Relaxed structures: amorphous Al63Hf37 oxynitride with 41% N

A learned potential made each cell by melting and quenching, and DFT then relaxed it at 0 K.

A cell of the glass, with its volume free (Al25Hf15N23O33), relaxed in r2SCAN+rVV10:
96
Lattice="10.385 0 0 0 10.385 0 0 0 10.385" pbc="T T T"
Al 2.137 8.67 0.047
Hf 2.557 3.267 0.386
O 6.351 5.859 0.513
N 1.314 7.01 0.482
Hf 0.333 0.848 0.694
O 9.509 2.601 0.663
O 3.368 5.079 0.734
N 8.459 0.263 0.796
N 3.804 7.75 0.9
Hf 9.814 4.676 1.101
Al 7.848 2.084 1.236
O 2.216 10.038 1.246
O 4.499 2.407 1.405
Hf 4.937 9.325 1.423
O 7.629 3.901 1.615
N 9.08 6.584 1.575
Al 7.265 6.757 1.694
N 1.634 2.295 1.894
N 6.659 8.462 2.103
Hf 2.617 6.419 2.152
O 0.878 4.87 2.449
O 6.916 1.3 2.647
O 10.111 0.562 2.744
Hf 8.072 9.938 2.66
O 4.425 0.169 2.869
Hf 2.357 0.699 3.011
Al 5.064 1.914 3.038
O 3.326 4.736 3.219
Al 1.799 3.565 3.342
Al 7.263 4.294 3.348
N 7.216 6.139 3.5
Al 9.043 6.793 3.615
O 1.722 7.212 3.769
O 4.344 7.545 3.751
O 9.271 8.557 3.75
Al 6.117 7.633 3.855
Al 9.736 1.771 3.974
N 5.89 3.319 4.091
N 8.746 3.33 4.122
N 3.448 2.11 4.152
O 0.924 2.258 4.438
O 2.343 9.812 4.581
Al 3.057 8.187 4.849
O 8.642 0.678 4.923
Hf 4.061 3.983 4.94
N 6.96 8.821 4.934
O 1.745 4.47 5.049
Al 1.217 6.154 5.109
N 9.739 6.104 5.321
Al 8.67 9.286 5.277
Hf 7.155 2.279 5.35
O 5.616 0.955 5.679
Al 9.21 4.296 5.701
Hf 3.408 0.68 5.903
Al 5.825 9.61 6.023
Al 1.454 2.88 6.065
O 2.23 7.158 6.151
O 5.024 5.088 6.431
N 4.154 8.914 6.352
N 7.684 3.756 6.627
N 3.199 3.081 6.728
O 9.533 8.842 6.739
N 1.543 1.056 6.815
O 0.032 3.607 6.894
Al 9.411 7.011 6.977
Al 6.635 5.09 7.188
O 7.587 6.65 7.28
Al 3.328 7.51 7.494
O 6.507 9.614 7.682
O 3.976 0.69 7.9
Al 4.066 4.271 7.915
Hf 0.221 10.36 7.935
Al 2.707 1.89 8.218
Al 6.883 7.944 8.21
N 8.986 1.155 8.321
N 3.137 5.864 8.464
N 10.327 6.702 8.486
Al 4.559 9.558 8.515
O 5.211 7.702 8.643
Hf 9.833 3.006 8.776
O 5.828 4.754 8.778
O 2.909 8.744 8.793
N 3.897 2.913 9.272
Al 1.442 5.975 9.263
Hf 7.513 0.159 9.407
N 1.216 1.881 9.405
O 7.948 8.476 9.478
O 8.621 4.492 9.59
N 0.424 9.496 9.818
O 0.873 4.405 9.971
Hf 4.532 6.289 10.036
N 5.38 0 10.079
O 6.787 2.387 10.131
Al 5.047 1.853 10.21
Al 6.967 4.297 10.166
Hf 9.834 7.72 10.17

A cell of the glass, with its volume free (Al25Hf15N23O33), relaxed in r2SCAN+rVV10:
96
Lattice="10.3692 0 0 0 10.3692 0 0 0 10.3692" pbc="T T T"
Al 7.133 7.377 0.027
N 2.511 5.038 0.163
Al 4.593 9.118 0.175
Al 0.438 9.839 0.163
N 9.947 3.627 0.341
O 4.042 2.14 0.606
O 6.149 8.57 0.893
Al 2.803 0.917 1.113
O 6.367 1.334 1.151
Hf 1.857 7.071 1.151
Al 2.998 3.681 1.384
O 8.04 7.067 1.519
Hf 8.004 0.206 1.593
Hf 9.371 5.414 1.557
N 0.966 8.899 1.559
O 3.841 9.895 1.586
Al 6.083 5.14 1.666
N 1.759 2.164 1.895
Al 10.367 2.59 1.863
N 4.676 4.111 2.139
O 7.647 4.434 2.118
Al 5.271 2.336 2.258
O 3.366 6.944 2.322
Al 6.637 7.884 2.576
N 8.973 1.573 2.665
N 0.336 6.46 2.742
O 8.832 9.217 2.94
O 10.036 3.978 3.008
O 5.905 6.346 2.973
Al 0.047 8.29 3.02
Al 4.425 9.983 3.347
N 4.084 1.445 3.421
O 2.393 4.085 3.353
Hf 3.954 5.602 3.643
N 6.138 9.295 3.615
Al 2.366 2.232 3.748
O 6.373 2.537 3.735
Hf 8.164 3.361 3.902
Al 0.92 5.057 3.891
Hf 9.45 0.366 4.404
O 2.21 6.147 4.638
N 0.958 1.337 4.65
O 0.4 9.006 4.668
O 3.401 9.326 4.695
Al 4.909 2.341 4.856
O 4.812 4.159 5.247
O 4.637 6.777 5.255
Al 6.736 9.013 5.343
N 8.76 2.114 5.437
O 7.748 4.73 5.416
O 3.118 2.369 5.614
N 0.273 4.552 5.599
Hf 1.784 10.137 5.681
O 7.171 7.365 5.92
Al 4.061 8.243 6.007
N 8.161 9.941 6.032
O 5.71 1.463 6.199
Hf 5.978 5.55 6.153
Al 7.45 1.282 6.377
Hf 0.247 2.615 6.374
Hf 1.47 6.176 6.472
O 5.392 9.309 6.563
Al 9.049 4.958 6.787
O 2.432 7.991 6.829
N 0.33 0.514 7.278
Hf 3.523 3.409 7.282
N 2.974 10.319 7.526
Al 4.78 0.386 7.569
N 10.216 6.13 7.722
Al 7.038 7.414 7.669
N 2.667 5.306 7.791
O 7.505 5.58 7.781
O 5.31 7.049 7.816
N 9.398 3.49 7.934
O 5.189 4.534 7.89
Hf 9.029 9.97 7.999
O 7.714 1.124 8.126
N 1.707 2.847 8.137
Al 1.79 1.071 8.364
O 4.55 2.063 8.367
Al 2.373 8.806 8.456
Al 6.548 4.669 8.992
Al 9.823 7.281 9.006
N 8.134 8.079 8.959
O 0.534 8.735 8.987
Hf 0.86 4.519 9.113
Hf 3.978 6.048 9.236
O 5.23 10.309 9.357
Hf 8.717 2.456 9.484
O 6.784 3.078 9.672
N 3.29 7.936 9.811
Al 5.444 1.709 9.903
O 1.877 0.407 10.012
N 9.208 0.391 10.243
N 6.04 5.853 10.283
O 0.016 6.339 10.365

A cell of the glass, with its volume free (Al27Hf16N25O35), relaxed in r2SCAN+rVV10:
103
Lattice="10.7064 0 0 0 10.7064 0 0 0 10.7064" pbc="T T T"
Hf 0.402 7.138 0.015
Hf 5.782 5.823 0.167
O 1.099 3.348 0.267
N 10.388 9.023 0.44
Al 6.337 9.099 0.377
O 9.65 1.105 0.539
N 4.059 2.885 0.607
Al 2.412 2.237 0.881
N 4.097 5.753 1.162
O 6.289 7.513 1.259
Hf 3.628 10.378 1.307
O 7.053 4.919 1.463
Al 8.53 5.908 1.589
N 0.814 6.255 1.731
O 7.235 9.808 1.669
Al 0.606 4.232 1.915
O 7.542 2.149 1.971
Al 3.944 4.099 1.971
Hf 2.771 6.98 2.031
O 5.099 0.619 2.229
Al 9.288 1.674 2.165
Hf 9.289 9.185 2.254
O 3.356 8.826 2.439
O 2.536 1.235 2.516
Al 6.883 0.529 2.572
Al 6.878 3.625 2.645
O 9.623 4.893 2.551
N 2.249 3.928 2.736
N 8.498 7.259 2.823
N 10.554 2.689 2.898
Al 6.655 7.499 3.136
N 8.815 0.28 3.231
N 5.189 3.564 3.326
N 0.051 8.673 3.538
Al 1.404 2.099 3.657
Hf 10.38 6.67 3.675
Hf 4.427 1.729 3.896
O 5.566 6.301 3.949
O 2.691 6.408 4.019
Al 9.644 3.703 4.231
O 7.766 3.954 4.195
O 6.319 0.781 4.281
Al 2.272 4.635 4.496
N 6.804 8.681 4.593
O 2.627 2.711 4.919
O 0.831 0.937 4.96
N 0.364 4.818 4.961
Al 4.165 6.638 5.013
O 3.791 0.067 5.089
Hf 8.291 0.773 5.094
Hf 5.936 4.359 5.318
Al 10.547 9.011 5.336
O 9.39 2.399 5.601
Al 2.175 0.14 5.746
N 9.864 7.2 5.666
Hf 5.531 9.744 5.664
O 5.055 2.477 5.781
N 3.82 4.971 5.975
O 1.455 9.275 6.035
Hf 7.926 7.683 6.113
N 4.248 8.053 6.194
N 9.244 10.073 6.182
N 6.546 6.112 6.552
O 6.836 0.501 6.712
Hf 0.001 5.7 6.822
Hf 3.382 2.816 6.906
Al 2.542 8.26 6.948
Hf 0.084 1.648 6.971
O 6.817 3.481 7.099
N 2.101 1.142 7.322
N 1.704 6.671 7.273
O 6.507 8.851 7.318
Al 5.516 7.348 7.556
Al 6.251 1.884 7.717
Al 3.166 5.661 7.682
O 0.438 3.453 7.772
O 8.821 5.293 7.942
Al 7.013 5.009 8.011
O 8.897 8.152 7.999
Hf 8.166 10.17 8.054
N 4.539 1.751 8.413
O 2.908 9.387 8.366
N 9.92 0.72 8.637
N 3.038 4.079 8.62
O 4.164 6.891 8.69
Al 3.148 0.484 8.79
O 7.36 1.27 9.024
O 6.636 6.747 9.099
Al 1.342 3.947 9.288
O 5.87 4.358 9.376
O 0.416 5.456 9.394
Al 8.158 7.586 9.469
Al 4.453 3.228 9.615
Al 9.408 4.992 9.56
Al 3.583 8.333 9.642
Al 8.818 1.831 9.789
O 7.593 9.207 9.859
O 8.95 3.48 10.122
Hf 0.282 10.7 10.269
N 2.252 0.615 10.512
N 4.677 9.48 10.506
N 8.988 6.431 10.611
O 2.329 7.746 10.693

A cell of the glass, with its volume free (Al28Hf15N24O36), relaxed in r2SCAN+rVV10:
103
Lattice="10.7546 0 0 0 10.7546 0 0 0 10.7546" pbc="T T T"
N 4.212 1.576 0.135
Al 9.679 8.574 0.113
O 0.818 4.171 0.448
Hf 10.682 5.954 0.416
O 2.113 6.86 0.734
Al 7.168 5.663 0.778
Hf 0.874 0.478 0.947
O 5.779 9.786 1.044
N 8.934 5.076 1.073
N 3.926 4.398 1.359
Hf 4.208 0.172 1.52
N 2.4 9.905 1.544
N 10.436 7.706 1.612
O 1.866 2.071 1.747
O 7.934 2.673 1.728
O 10.16 0.26 2.237
Hf 1.628 8.145 2.248
Al 3.317 2.995 2.345
N 6.524 5.655 2.489
Hf 4.508 6.023 2.547
Al 6.53 9.308 2.592
O 7.919 8.282 2.844
O 4.44 1.696 2.928
Hf 8.377 4.436 2.9
Hf 8.757 1.366 3.03
N 7.029 0.191 3.249
Al 0.923 2.443 3.217
Al 9.561 7.784 3.258
N 5.316 8.063 3.4
N 10.025 3.156 3.489
O 2.301 3.471 3.748
N 2.688 6.912 3.829
Al 6.982 6.974 3.792
Al 5.866 1.486 3.965
O 1.249 0.965 4.135
N 8.925 6.202 4.077
N 0.339 8.51 4.111
O 7.096 2.821 4.244
O 4.464 4.911 4.159
Al 3.877 8.278 4.558
Al 2.668 4.911 4.737
O 2.928 9.779 4.817
Al 1.126 10.034 4.835
O 0.852 5.27 4.946
Al 1.088 7.025 4.913
O 9.019 0.748 5.037
Al 10.408 3.981 5.092
Al 7.447 10.598 5.103
N 5.766 0.517 5.524
N 6.605 6.34 5.625
O 7.754 8.979 5.599
Al 1.699 1.531 5.76
Al 5.186 5.159 5.786
Al 8.431 5.929 5.833
Al 7.359 3.034 6.014
O 0.502 2.747 6.073
O 3.336 1.747 6.193
N 8.882 4.109 6.158
N 3.423 4.717 6.438
N 4.262 8.283 6.412
N 0.838 0.061 6.543
O 5.805 3.673 6.545
O 1.386 7.211 6.615
Hf 4.268 10.553 6.609
Hf 6.345 8.24 6.738
Hf 9.787 1.352 6.875
O 7.708 1.633 7.045
Al 4.185 3.025 7.108
O 9.407 6.44 7.276
Al 2.905 7.644 7.461
Al 9.713 4.511 7.829
Al 2.52 4.902 8.026
N 5.986 9.916 8.113
O 4.962 1.741 8.176
Al 0.317 6.925 8.162
Al 6.575 0.943 8.29
O 3.103 10.639 8.324
O 9.748 0.048 8.37
O 10.005 2.803 8.405
O 6.994 7.425 8.364
N 0.708 5.039 8.453
Hf 1.094 10.195 8.557
O 3.348 6.319 8.675
N 1.726 8.273 8.814
N 3.061 3.313 8.895
O 8.49 4.783 9.093
Al 8.333 6.571 9.091
Al 3.428 1.371 9.221
Hf 0.89 3.126 9.615
N 9.962 7.208 9.675
O 1.622 1.154 9.76
N 7.505 1.463 9.759
Hf 6.3 8.817 9.934
Al 9.001 0.385 9.967
Al 2.921 7.466 10.028
O 4.509 8.081 10.297
O 0.021 9.914 10.424
Hf 8.316 3.107 10.495
Hf 4.618 3.529 10.484
O 8.264 9.591 10.549
O 6.469 4.271 10.616
O 7.343 7.109 10.647
O 10.051 1.792 10.744

A cell of the glass, with its volume free (Al26Hf16N24O35), relaxed in r2SCAN+rVV10:
101
Lattice="10.5612 0 0 0 10.5612 0 0 0 10.5612" pbc="T T T"
O 2.156 4.729 0.066
Al 9.271 1.19 0.245
Al 1.655 6.607 0.19
Hf 1.283 2.64 0.331
O 1.762 8.371 0.257
N 6.088 8.318 0.439
O 7.816 0.166 0.465
Al 3.899 4.915 0.601
Hf 3.935 8.657 0.61
Hf 4.396 1.57 0.784
Al 6.354 6.566 0.795
N 2.972 10.514 1.043
N 9.67 2.775 1.231
Hf 9.183 4.851 1.177
O 0.236 6.192 1.183
O 3.302 6.53 1.293
O 8.019 6.668 1.447
Al 7.113 9.428 1.374
O 7.266 4.181 1.489
N 4.409 3.646 1.861
O 1.805 2.723 2.255
O 5.722 6.261 2.452
N 4.271 8.677 2.788
Al 9.128 2.133 2.921
Al 3.383 10.329 2.855
O 9.534 0.423 2.971
N 4.765 1.038 2.967
Al 3.918 6.854 3.018
Hf 6.065 3.954 3.148
O 9.466 5.099 3.122
O 7.36 2.191 3.17
Al 3.144 3.863 3.197
Hf 0.368 6.582 3.179
N 7.101 9.474 3.225
Al 6.483 0.704 3.491
Hf 7.371 7.097 3.457
O 1.515 4.826 3.569
O 9.361 7.85 3.61
Al 1.046 3.067 3.853
N 2.162 7.321 3.891
N 4.068 5.266 4.148
N 9.943 2.872 4.445
Hf 9.145 9.72 4.42
N 7.322 5.318 4.556
N 2.608 2.85 4.741
Hf 5.061 9.151 4.734
O 5.784 7.343 4.844
N 3.031 10.203 4.789
Al 1.864 8.769 4.932
Hf 4.191 1.75 5.126
O 5.988 0.347 5.236
N 5.661 3.245 5.198
Hf 9.155 4.774 5.267
O 0.091 6.217 5.265
Hf 2.337 5.72 5.405
O 0.429 9.722 5.35
O 8.547 0.702 5.706
Hf 5.486 5.453 5.691
O 7.743 8.937 5.913
Al 9.612 2.024 6.03
O 1.901 7.751 6.494
Al 7.148 0.068 6.608
Hf 1.761 0.429 6.721
Al 6.803 3.063 6.681
O 3.977 6.409 6.746
N 8.635 3.342 6.839
O 4.552 9.196 6.909
O 1.323 4.934 6.987
N 3.627 1.435 7.145
O 0.339 1.641 7.109
O 8.936 5.894 7.118
Hf 0.164 6.873 7.349
O 6.47 1.527 7.53
N 6.057 4.524 7.602
Al 3.304 8.044 7.631
Al 7.998 8.31 7.571
O 9.687 8.367 7.956
Al 7.539 5.542 8.169
Al 4.039 10.483 8.178
N 6.743 7.161 8.278
O 7.249 9.827 8.264
N 2.264 9.876 8.376
Hf 4.442 2.813 8.499
O 3.521 4.598 8.499
Al 9.26 3.191 8.596
Al 4.878 5.969 8.575
Al 1.727 4.683 8.722
O 1.112 6.375 9.047
Al 5.835 8.587 9.149
O 0.313 3.604 9.24
N 4.099 7.598 9.206
Al 6.836 0.836 9.34
O 8.579 1.715 9.259
O 8.224 4.509 9.561
N 5.102 10.386 9.657
N 3.071 2.294 9.959
N 5.891 2.346 10.038
Al 1.68 10.045 10.206
N 5.485 5.343 10.28
Al 6.635 3.919 10.417
O 0.41 0.712 10.497

A cell of the glass, with its volume free (Al27Hf16N25O35), relaxed in r2SCAN+rVV10:
103
Lattice="10.7086 0 0 0 10.7086 0 0 0 10.7086" pbc="T T T"
O 3.257 5.686 0.158
O 6.45 5.917 0.161
O 3.848 0.013 0.365
Hf 7.152 7.848 0.485
O 7.457 9.892 0.539
Hf 10.453 5.849 0.733
Al 3.771 9.01 0.922
O 0.862 0.321 1.047
Al 7.823 5.19 1.168
Al 7.369 2.252 1.32
O 5.462 8.691 1.348
O 4.484 3.9 1.423
Hf 3.928 1.847 1.54
O 6.011 1.182 1.562
N 8.694 6.931 1.554
Hf 0.164 2.438 1.654
Al 2.865 5.033 1.773
Al 6.399 10.187 2.001
N 1.299 6.141 2.086
O 8.833 1.757 2.234
N 2.087 3.242 2.168
N 7.13 3.877 2.189
O 2.674 8.892 2.237
N 10.022 4.262 2.386
Al 1.499 10.378 2.574
O 4.105 5.819 2.964
Al 1.642 7.715 2.983
O 0.333 8.988 2.973
O 8.033 10.032 2.983
N 3.025 0.654 3.075
Hf 5.36 4.192 3.344
Hf 9.134 8.108 3.394
N 0.354 1.218 3.495
O 4.688 2.371 3.511
O 5.58 10.171 3.596
Al 9.33 0.585 3.655
Hf 8.517 3.405 3.812
Hf 0.482 5.251 3.949
Hf 1.971 2.286 4.049
Al 4.443 0.738 4.308
N 7.478 7.276 4.274
Al 3.679 6.173 4.646
N 2.075 6.92 4.617
O 6.717 3.788 4.837
N 10.202 6.98 4.761
Hf 7.114 10.246 4.941
N 8.354 1.601 4.977
O 9.278 9.83 4.954
O 4.104 4.513 5.122
N 9.432 4.516 5.272
N 1.405 3.898 5.398
Al 8.65 6.211 5.448
N 5.688 0.79 5.72
O 3.057 1.553 5.7
Al 6.423 7.364 5.695
O 4.746 6.918 5.859
Al 6.516 2.411 5.966
O 1.323 9.72 6.059
Hf 1.104 7.571 6.302
Al 10.293 9.976 6.35
Al 0.046 4.461 6.615
N 6.5 9.074 6.572
Al 9.208 2.174 6.695
Hf 3.373 3.647 6.789
O 10.449 0.9 6.943
N 7.615 6.475 6.955
O 5.166 2.869 7.139
Hf 1.979 0.659 7.163
Al 5.453 10.496 7.255
O 7.6 2.3 7.433
O 0.702 5.909 7.421
O 10.122 8.583 7.405
Al 4.248 6.756 7.587
N 2.66 7.712 7.724
N 9.978 3.445 7.93
Al 7.055 8.05 7.937
O 2.033 2.541 8.039
N 3.742 10.536 8.024
N 3.585 5.128 8.261
Al 6.165 2.38 8.623
O 5.641 7.172 8.597
N 6.239 0.409 8.844
Al 2.748 9.191 8.8
Hf 7.613 5.677 8.91
O 6.429 4.119 9.004
O 1.343 10.317 8.96
Al 0.812 3.287 9.062
Al 9.81 8.489 9.144
Hf 2.067 6.398 9.341
N 8.107 7.82 9.391
Al 4.505 0.644 9.565
Al 9.137 3.107 9.607
O 9.459 10.258 9.592
Al 7.763 0.185 9.862
N 4.548 2.433 9.942
O 0.964 4.768 10.03
O 0.234 7.391 10.005
Al 0.261 0.385 10.127
Hf 4.704 4.463 10.086
O 3.043 8.234 10.232
O 7.848 2.001 10.285
N 10.648 2.203 10.258
N 8.855 4.765 10.365
